Relaxed structures from a DFT study of an ordered monolayer of the alcohol C12H26O (R-OH → RO* + ½ H2, R = dodecyl) on bare Mo(110)

They can include metastable forms, forms that only their symmetry keeps from distorting, and reference structures, such as a clean host or a free molecule. Many lattices were held, and may come from another functional. Learned potentials proposed many of the starting structures, and made any amorphous part.

A slab (12 C, 25 H, 12 Mo and 1 O atoms), relaxed in rev-vdW-DF2 with the first 6 atoms held:
50
Lattice="0.9076 5.1342 0 -3.6304 2.5671 0 0 0 42" pbc="T T F"
Mo -1.815 1.284 1
Mo -2.723 3.851 1
Mo 0 3.851 1
Mo 0 0 3.223
Mo -0.908 2.567 3.223
Mo -1.815 5.134 3.223
Mo -1.811 1.281 5.45
Mo 0.016 3.848 5.445
Mo -2.715 3.837 5.456
Mo -0.892 2.518 7.636
Mo -1.763 5.108 7.632
Mo -2.725 7.683 7.597
O -2.379 1.685 9.081
C -2.331 1.724 10.52
H -2.616 5.089 10.664
H -1.359 1.284 10.818
H -2.336 2.787 10.831
H 0.101 4.015 10.916
C -2.568 6.084 11.151
C -2.381 5.926 12.661
H 0.07 1.554 12.812
H -1.402 5.445 12.856
H -2.327 6.921 13.144
H -0.832 3.029 13.178
C 0.148 2.532 13.326
C 0.388 2.298 14.818
H -2.26 4.37 14.954
H 0.11 5.627 14.953
H 0.472 3.274 15.336
H -1.677 1.963 15.383
C -0.697 1.457 15.49
C -0.422 1.183 16.969
H -3.072 3.243 17.07
H -0.707 4.516 17.102
H -0.315 2.146 17.508
C -0.593 5.474 17.648
H -1.572 5.986 17.558
C -0.301 5.187 19.121
H 0.676 4.672 19.207
H -1.5 3.389 19.261
H -1.089 1.01 19.664
H -2.356 4.862 19.721
C -1.379 4.346 19.805
C -1.085 4.056 21.278
H -2.3 2.249 21.432
H -0.109 3.54 21.359
H -0.965 5.01 21.823
C -2.171 3.215 21.948
H -3.145 3.731 21.922
H -1.931 3.003 23.002

A slab (12 C, 25 H, 12 Mo and 1 O atoms), relaxed in rev-vdW-DF2 with the first 6 atoms held:
50
Lattice="0.9076 5.1342 0 -3.6304 2.5671 0 0 0 42" pbc="T T F"
Mo -1.815 1.284 1
Mo -2.723 3.851 1
Mo 0 3.851 1
Mo 0 0 3.223
Mo -0.908 2.567 3.223
Mo -1.815 5.134 3.223
Mo -2.73 3.848 5.435
Mo -0.003 3.851 5.47
Mo -0.909 6.417 5.465
Mo -0.916 2.571 7.534
Mo 0.895 5.09 7.659
Mo -1.82 5.179 7.655
O -0.435 5.16 9.334
H -1.508 2.066 9.817
C -1.423 1.059 10.321
H -2.941 3.767 10.687
H -1.469 6.067 10.871
C -0.241 1.076 11.275
H -0.438 3.175 11.744
H 0.733 5.235 11.793
C -0.387 2.212 12.29
H -1.357 2.111 12.815
H -1.923 4.984 12.82
C -2.896 4.838 13.328
H -2.819 3.86 13.844
H 0.422 4.349 13.851
C 0.524 3.374 14.366
H -0.443 3.208 14.881
H -1.024 6.221 14.897
C -1.99 6.036 15.407
H -3.261 2.968 15.944
H -1.876 5.058 15.915
C -2.232 7.125 16.453
H -1.063 2.297 16.991
H 0.434 4.366 16.963
C -2.029 2.101 17.498
H -2.395 4.166 18.03
H -0.998 6.259 18.006
C -2.285 3.189 18.541
H -3.259 3.001 19.034
H -0.214 3.463 19.11
C -1.191 3.296 19.604
H -1.097 2.328 20.135
H -1.534 5.374 20.085
C -1.441 4.41 20.621
H -2.419 4.245 21.109
H 0.638 4.702 21.227
C -0.349 4.52 21.685
H -0.272 3.59 22.273
H -0.552 5.344 22.387

A slab (12 C, 25 H, 12 Mo and 1 O atoms), relaxed in rev-vdW-DF2 with the first 6 atoms held:
50
Lattice="0.9076 5.1342 0 -3.6304 2.5671 0 0 0 42" pbc="T T F"
Mo -1.815 1.284 1
Mo -2.723 3.851 1
Mo 0 3.851 1
Mo 0 0 3.223
Mo -0.908 2.567 3.223
Mo -1.815 5.134 3.223
Mo -2.728 3.853 5.45
Mo -0.016 3.857 5.449
Mo -1.823 1.297 5.453
Mo -0.026 0.044 7.637
Mo -0.923 2.58 7.588
Mo -1.868 5.147 7.63
O -2.143 3.462 9.096
C -1.908 3.337 10.518
H -2.146 6.67 10.62
H -0.907 2.884 10.662
H -1.879 4.358 10.946
H -0.337 0.428 11.034
C -2.988 2.495 11.173
C -2.717 2.24 12.656
H -1.74 1.729 12.77
H -3.012 5.58 12.771
H -2.616 3.203 13.195
H -0.242 4.486 13.23
C -2.898 6.534 13.324
C -2.618 6.234 14.797
H -0.202 1.878 14.904
H -1.644 5.714 14.885
H -1.047 3.35 15.388
H -2.499 7.187 15.35
C -0.075 2.825 15.465
C 0.217 2.508 16.932
H -1.001 0.721 17.04
H -2.441 4.549 17.008
H -1.841 2.195 17.53
H 0.347 3.455 17.493
C -0.869 1.666 17.602
C -0.572 1.348 19.068
H -3.232 3.387 19.139
H -0.881 4.695 19.184
H -0.438 2.294 19.628
C -0.75 5.643 19.743
H -1.722 6.169 19.668
C -0.455 5.328 21.211
H -1.69 3.533 21.339
H 0.515 4.802 21.281
H -1.233 1.14 21.768
C -1.547 4.488 21.871
H -2.516 5.015 21.861
H -1.304 4.256 22.92

A slab (24 C, 50 H, 28 Mo and 2 O atoms), relaxed in rev-vdW-DF2 with the first 14 atoms held:
104
Lattice="0 7.7012 0 -6.3532 2.5671 0 0 0 42" pbc="T T F"
Mo -1.815 1.284 1
Mo -5.446 3.851 1
Mo -2.723 3.851 1
Mo 0 3.851 1
Mo -3.63 6.418 1
Mo -0.908 6.418 1
Mo -4.538 8.985 1
Mo 0 0 3.223
Mo -3.63 2.567 3.223
Mo -0.908 2.567 3.223
Mo -4.538 5.134 3.223
Mo -1.815 5.134 3.223
Mo -5.446 7.701 3.223
Mo -2.723 7.701 3.223
Mo -5.442 3.836 5.427
Mo -6.325 6.414 5.443
Mo -0.913 6.423 5.446
Mo -1.807 1.286 5.459
Mo -2.72 3.845 5.46
Mo -3.632 6.407 5.456
Mo -4.512 8.976 5.485
Mo -0.879 2.49 7.589
Mo -3.66 2.653 7.641
Mo -4.51 5.115 7.64
Mo -1.73 5.131 7.565
Mo -5.505 7.723 7.622
Mo -6.276 10.208 7.609
Mo -2.648 7.616 7.712
O -2.345 1.726 9.062
O -4.274 6.803 9.074
H -0.107 1.083 10.217
C -2.072 1.888 10.477
H -2.513 5.774 10.534
C -4.41 6.752 10.514
H -1.775 2.943 10.632
H -5.472 6.528 10.739
H -1.31 7.593 10.738
C -0.971 0.932 10.903
H -3.871 4.694 10.863
H -4.183 7.759 10.909
H -3.012 1.709 11.035
C -3.472 5.703 11.087
H -4.945 2.716 12.011
C -0.498 1.11 12.345
H -1.302 4.851 12.413
H -0.086 2.129 12.481
C -3.199 5.863 12.582
H -6.212 9.325 12.578
C -5.792 2.639 12.722
H -2.807 6.881 12.776
H -1.354 1.031 13.045
H -2.62 3.814 12.971
C -2.189 4.828 13.079
H -4.139 5.781 13.163
H -3.404 1.739 13.834
C -5.276 2.779 14.153
H -4.826 3.781 14.287
H -6.197 6.582 14.261
H -4.711 8.406 14.424
C -1.73 5.035 14.521
C -4.256 9.41 14.542
H -1.298 6.049 14.629
H -6.131 2.737 14.858
H -1.143 2.981 14.862
C -0.703 3.993 14.961
H -2.604 5.004 15.201
H -1.865 0.816 15.684
C -3.735 1.869 15.97
H -3.278 2.872 16.082
H -4.673 5.708 16.103
H -3.18 7.499 16.283
C -0.193 4.183 16.388
C -2.724 8.503 16.385
H -6.094 7.756 16.49
H -5.986 4.683 16.693
H -4.591 9.553 16.674
C -5.531 5.687 16.805
H -1.051 4.166 17.09
H -0.339 7.638 17.559
C -2.214 0.988 17.814
H -1.759 1.993 17.912
H -3.15 4.803 17.979
C -5.023 5.855 18.235
H -1.659 6.624 18.152
H -4.558 6.854 18.348
C -1.205 7.63 18.252
H -4.483 3.779 18.519
H -3.074 8.682 18.512
C -4.026 4.778 18.658
H -5.885 5.846 18.931
H -5.177 9.312 19.439
C -0.704 7.821 19.685
H -0.247 1.122 19.779
H -1.679 3.829 19.858
C -3.551 4.922 20.104
H -0.151 5.745 20.067
C -6.053 9.317 20.109
H -3.089 5.919 20.235
H -1.568 7.818 20.375
H -3.022 2.835 20.458
C -2.562 3.834 20.52
H -4.429 4.904 20.776
H -5.689 9.481 21.135
H -2.206 3.978 21.552

A slab (24 C, 50 H, 28 Mo and 2 O atoms), relaxed in rev-vdW-DF2 with the first 14 atoms held:
104
Lattice="-9.076 2.5671 0 -0.9076 -5.1342 0 0 0 42" pbc="T T F"
Mo -2.723 -3.851 1
Mo -9.076 -1.284 1
Mo -6.353 -1.284 1
Mo -3.63 -1.284 1
Mo -0.908 -1.284 1
Mo -7.261 1.283 1
Mo -4.538 1.284 1
Mo -7.261 -2.567 3.223
Mo -4.538 -2.567 3.223
Mo -1.815 -2.567 3.223
Mo -8.168 0 3.223
Mo -5.446 0 3.223
Mo -2.723 0 3.223
Mo 0 0 3.223
Mo -7.26 1.282 5.414
Mo -2.715 -3.855 5.456
Mo -5.448 -3.827 5.452
Mo -9.068 -1.297 5.469
Mo -6.36 -1.269 5.47
Mo -3.64 -1.275 5.457
Mo -0.9 -1.303 5.453
Mo -7.209 -2.66 7.642
Mo -4.455 -2.646 7.645
Mo -9.874 -2.523 7.647
Mo -1.896 -2.51 7.62
Mo -5.543 -0.052 7.641
Mo -2.729 -0.002 7.573
Mo -8.225 0.104 7.658
O -0.598 -3.386 9.073
O -5.757 -1.725 9.066
H -2.339 -4.718 10.324
H -7.208 -3.281 10.451
C -0.817 -3.235 10.504
C -5.827 -1.651 10.512
H -1.396 -2.305 10.648
H -6.489 -0.796 10.746
H -4.81 -1.417 10.882
H -8.902 -0.538 10.979
C -1.558 -4.436 11.061
H -5.617 -3.729 11.092
C -6.385 -2.932 11.113
H -9.039 2.401 11.136
H -2.737 -0.632 12.174
H -2.955 -3.322 12.27
H -7.433 0.78 12.336
C -2.232 -4.151 12.403
C -6.939 -2.725 12.524
H -7.677 -1.899 12.5
C -2.052 -0.242 12.954
H -1.491 -3.795 13.147
H -1.32 -1.05 13.148
C -6.712 1.16 13.087
H -6.139 -2.394 13.215
H -5.964 0.354 13.228
H -4.194 -1.635 14.006
H -3.604 0.825 14.018
H -8.836 -0.234 14.16
C -2.849 0.042 14.226
H -8.202 2.217 14.24
C -7.457 1.412 14.398
C -3.542 -1.197 14.788
C -8.164 0.172 14.942
H -2.783 -1.973 15.013
H -2.178 0.469 14.997
H -7.419 -0.624 15.141
H -6.754 1.801 15.16
H -5.685 -2.621 15.832
H -5.139 -0.153 15.809
H -1.272 -3.778 15.979
H -0.646 -1.332 16.002
C -4.37 -0.917 16.04
C -8.974 0.445 16.209
C -5.045 -2.162 16.611
C -0.605 -3.36 16.759
H -4.275 -2.921 16.849
H -3.723 -0.463 16.816
H -8.934 -1.583 16.968
H -8.307 0.861 16.989
H -6.657 -1.124 17.615
H -6.292 1.548 17.677
H -2.165 -2.289 17.81
H -1.897 0.408 17.822
C -5.882 -1.878 17.856
C -1.416 -3.077 18.023
C -6.547 -3.122 18.443
C -2.119 -4.31 18.588
H -5.241 -1.409 18.628
H -4.864 1.256 18.672
H -0.749 -2.652 18.798
H -0.465 0.031 18.784
H -8.149 -2.094 19.467
H -7.75 0.545 19.553
H -3.653 -3.235 19.668
C -7.365 -2.838 19.702
H -3.384 -0.565 19.698
C -2.904 -4.024 19.869
C -7.096 1.039 20.291
C -2.688 -0.129 20.434
H -6.714 -2.362 20.459
H -2.218 -3.604 20.627
H -6.328 0.307 20.589
H -1.954 -0.91 20.692
H -7.706 1.268 21.18
H -3.265 0.104 21.343

A slab (24 C, 50 H, 28 Mo and 2 O atoms), relaxed in rev-vdW-DF2 with the first 14 atoms held:
104
Lattice="4.538 10.2683 0 -3.6304 2.5671 0 0 0 42" pbc="T T F"
Mo -1.815 1.284 1
Mo -2.723 3.851 1
Mo 0 3.851 1
Mo -0.908 6.418 1
Mo 1.815 6.418 1
Mo 0.908 8.985 1
Mo 3.63 8.985 1
Mo 0 0 3.223
Mo -0.908 2.567 3.223
Mo -1.815 5.134 3.223
Mo 0.908 5.134 3.223
Mo 0 7.701 3.223
Mo 2.723 7.701 3.223
Mo 1.815 10.268 3.223
Mo -1.837 1.298 5.425
Mo -2.736 3.852 5.473
Mo 0 3.856 5.455
Mo -0.923 6.419 5.461
Mo 1.81 6.429 5.458
Mo 0.903 8.981 5.451
Mo 3.626 8.992 5.463
Mo -3.6 2.547 7.584
Mo -1.829 5.137 7.607
Mo 0.852 5.137 7.645
Mo 2.732 7.71 7.585
Mo -0.952 2.621 7.656
Mo -0.006 7.745 7.655
Mo 1.744 10.293 7.655
O 0.539 3.418 9.098
O 1.533 8.596 9.102
H 3.846 8.765 10.341
C 0.567 3.272 10.537
C 1.727 8.516 10.534
H -0.951 6.172 10.673
H 2.971 10.265 10.656
H 0.602 2.186 10.756
H 1.7 5.066 10.847
H 1.733 7.442 10.805
H -0.391 3.674 10.924
C 3.021 9.195 10.945
H 0.848 8.992 11.011
C 1.753 3.998 11.139
H 1.852 11.831 12.162
C 3.344 9.057 12.431
H 0.113 0.511 12.53
C -1.801 6.431 12.66
H 0.334 6.729 12.713
H 3.373 7.983 12.708
C 1.054 12.27 12.793
H -1.772 5.359 12.939
H -0.604 8.207 12.951
H 2.539 9.506 13.045
H 0.915 4.279 13.129
C -0.564 7.133 13.221
H -0.97 2.017 14.02
C 1.421 12.116 14.268
H -1.782 3.548 14.375
H 1.435 11.04 14.532
C -1.771 2.471 14.638
H 1.769 7.246 14.631
C -0.374 7.001 14.73
H 0.887 8.745 14.94
H 4.256 10 14.894
H -0.356 5.927 15.006
C 0.918 7.668 15.202
H -1.241 7.438 15.263
H 0.725 2.488 15.908
C -1.426 2.316 16.118
H -0.094 4.017 16.251
H -1.417 1.239 16.381
C -0.087 2.939 16.512
H 3.345 7.731 16.511
H -2.232 2.766 16.73
C 1.2 7.52 16.695
H 2.499 9.243 16.856
H 1.218 6.444 16.958
C 2.522 8.165 17.113
H 0.369 7.961 17.279
H -1.249 5.556 17.825
C 0.231 2.782 17.999
H 1.534 4.501 18.168
H 0.249 1.704 18.256
C -2.077 5.989 18.42
H 1.357 10.788 18.395
H -0.593 3.219 18.595
C 2.841 8.005 18.598
H 4.139 9.728 18.756
H 2.865 6.927 18.851
C 0.536 11.215 19.005
H 2.021 8.439 19.201
H 0.389 6.103 19.759
C -1.772 5.824 19.91
H -1.729 4.745 20.152
H -0.508 7.586 20.155
C -0.467 6.498 20.332
H 3.024 11.325 20.29
H 1.018 3.667 20.5
C 0.868 11.048 20.488
H -2.402 2.541 20.7
H 0.914 9.969 20.731
C 2.182 11.722 20.881
H 3.672 8.893 21.096
H -0.255 6.342 21.402
H 2.417 11.571 21.946

A slab (12 C, 25 H, 16 Mo and 1 O atoms), relaxed in rev-vdW-DF2 with the first 8 atoms held:
54
Lattice="5.4456 0 0 -1.8152 5.1342 0 0 0 42" pbc="T T F"
Mo 0.908 1.284 1
Mo 3.63 1.284 1
Mo 0 3.851 1
Mo 2.723 3.851 1
Mo 0 0 3.223
Mo 2.723 0 3.223
Mo -0.908 2.567 3.223
Mo 1.815 2.567 3.223
Mo 0.017 3.839 5.418
Mo 0.924 1.279 5.477
Mo 3.628 1.283 5.463
Mo 2.73 3.844 5.478
Mo -1.724 5.075 7.556
Mo -0.862 2.518 7.657
Mo 1.72 2.64 7.657
Mo 0.972 5.101 7.695
O 3.049 1.725 9.052
C 3.192 1.979 10.476
H 3.322 3.072 10.573
H 1.08 1.733 10.735
H 4.127 1.478 10.792
H 0.141 4.508 10.803
C 2.007 1.497 11.296
C 2.046 0.022 11.7
H 1.222 4.933 12.144
H 1.977 2.114 12.214
H 3.59 4.907 12.232
H -0.748 2.658 12.578
C -0.862 4.821 12.717
C -0.728 3.441 13.359
H 0.961 0.453 13.518
H 0.268 3.357 13.838
H 2.637 3.341 13.947
H 3.578 1.011 14.138
C 3.633 3.16 14.399
C 3.68 1.742 14.965
H 3.72 3.892 15.226
H 4.679 1.556 15.408
H 1.604 1.633 15.563
H 0.773 4.456 15.799
C 2.603 1.475 16.016
C 2.673 0.069 16.612
H 2.687 2.224 16.827
H 1.859 5.048 17.061
H -1.215 5.126 17.231
H -0.283 2.79 17.363
C -0.215 4.928 17.666
C -0.176 3.498 18.206
H 1.712 0.51 18.504
H 0.822 3.3 18.64
H 3.186 3.402 18.841
C 4.192 3.221 19.253
H 4.226 2.178 19.606
H -1.133 3.877 20.131

A slab (12 C, 25 H, 16 Mo and 1 O atoms), relaxed in rev-vdW-DF2 with the first 8 atoms held:
54
Lattice="-5.4456 0 0 -0.9076 -5.1342 0 0 0 42" pbc="T T F"
Mo -5.446 -3.851 1
Mo -2.723 -3.851 1
Mo -3.63 -1.284 1
Mo -0.908 -1.284 1
Mo -4.538 -2.567 3.223
Mo -1.815 -2.567 3.223
Mo -2.723 0 3.223
Mo 0 0 3.223
Mo -5.458 -3.85 5.432
Mo -2.745 -3.827 5.455
Mo -3.63 -1.284 5.469
Mo -0.908 -1.288 5.474
Mo -3.728 -5.125 7.633
Mo -0.967 -5.05 7.572
Mo -1.724 -2.59 7.62
Mo -4.552 -2.568 7.689
O -3.026 -1.699 9.056
C -2.69 -1.678 10.471
H -1.944 -0.87 10.592
H -5.258 -3.043 10.749
H -2.199 -2.643 10.699
H -4.529 -0.665 10.925
C -3.897 -1.461 11.366
C -4.72 -2.716 11.663
H -4.032 -3.545 11.924
H -1.618 -4.109 12.326
H -3.514 -1.055 12.323
H -0.939 -1.66 12.563
C -5.7 -2.492 12.815
C -1.068 -3.724 13.209
H -5.826 -4.536 13.511
H -5.133 -2.144 13.702
H -3.423 -5.056 13.905
H -2.745 -2.633 14.039
C -2.054 -3.442 14.343
C -2.862 -4.664 14.777
H -1.264 -0.341 15.08
H -1.496 -3.046 15.216
H -4.304 -0.848 15.456
H -4.528 -3.561 15.612
C -3.841 -4.375 15.915
C -3.747 -0.465 16.334
H -3.058 -1.279 16.631
H -3.281 -3.986 16.789
H -0.612 -1.835 16.993
H -0.899 -4.531 17.174
C -4.733 -0.199 17.472
C -5.523 -1.443 17.879
H -4.815 -2.239 18.179
H -5.093 -4.943 18.353
H -1.801 -0.41 18.729
C -1.074 -1.191 19.009
H -1.642 -2.101 19.261
H -0.56 -0.852 19.923

A slab (12 C, 25 H, 16 Mo and 1 O atoms), relaxed in rev-vdW-DF2 with the first 8 atoms held:
54
Lattice="3.6304 5.1342 0 -3.6304 2.5671 0 0 0 42" pbc="T T F"
Mo -1.815 1.284 1
Mo 0.908 1.284 1
Mo 0 3.851 1
Mo 2.723 3.851 1
Mo 0 0 3.223
Mo -0.908 2.567 3.223
Mo 1.815 2.567 3.223
Mo 0.908 5.134 3.223
Mo -0.017 3.861 5.432
Mo 0.9 1.288 5.462
Mo 2.709 3.848 5.467
Mo 1.824 6.409 5.462
Mo -0.011 0.007 7.6
Mo -1.787 5.11 7.582
Mo -0.971 2.609 7.658
Mo 0.854 5.171 7.67
O 2.363 6.013 9.082
H 0.89 1.513 10.304
C 2.54 5.888 10.522
H 2.761 4.823 10.73
H -0.284 2.722 10.846
C 0.027 1.668 10.987
H 1.57 6.142 10.993
H -1.21 4.885 12.004
C 0.494 1.438 12.424
H -2.788 2.959 12.539
H 1.261 3.438 12.728
C 1.634 2.396 12.782
H -0.344 1.566 13.137
H 0.532 5.628 13.691
H -0.99 3.677 14.205
C -1.375 4.715 14.155
H -0.631 6.728 14.446
C -0.243 5.69 14.482
H 1.471 2.219 14.935
H -1.327 1.235 15.391
C 0.404 5.434 15.843
H 0.799 4.399 15.873
H -2.501 2.316 16.153
C 1.526 6.416 16.18
H -0.375 5.483 16.631
H 0.45 1.943 17.089
C 2.175 6.156 17.539
H 2.569 5.121 17.565
H -0.722 3.036 17.832
C -0.331 2.001 17.873
H 1.4 6.204 18.329
H -1.389 5.243 18.803
C 0.31 1.756 19.239
H -2.932 3.287 19.277
H 1.064 3.78 19.546
C 1.435 2.742 19.553
H -0.469 1.818 20.02
H -1.749 5.118 20.541
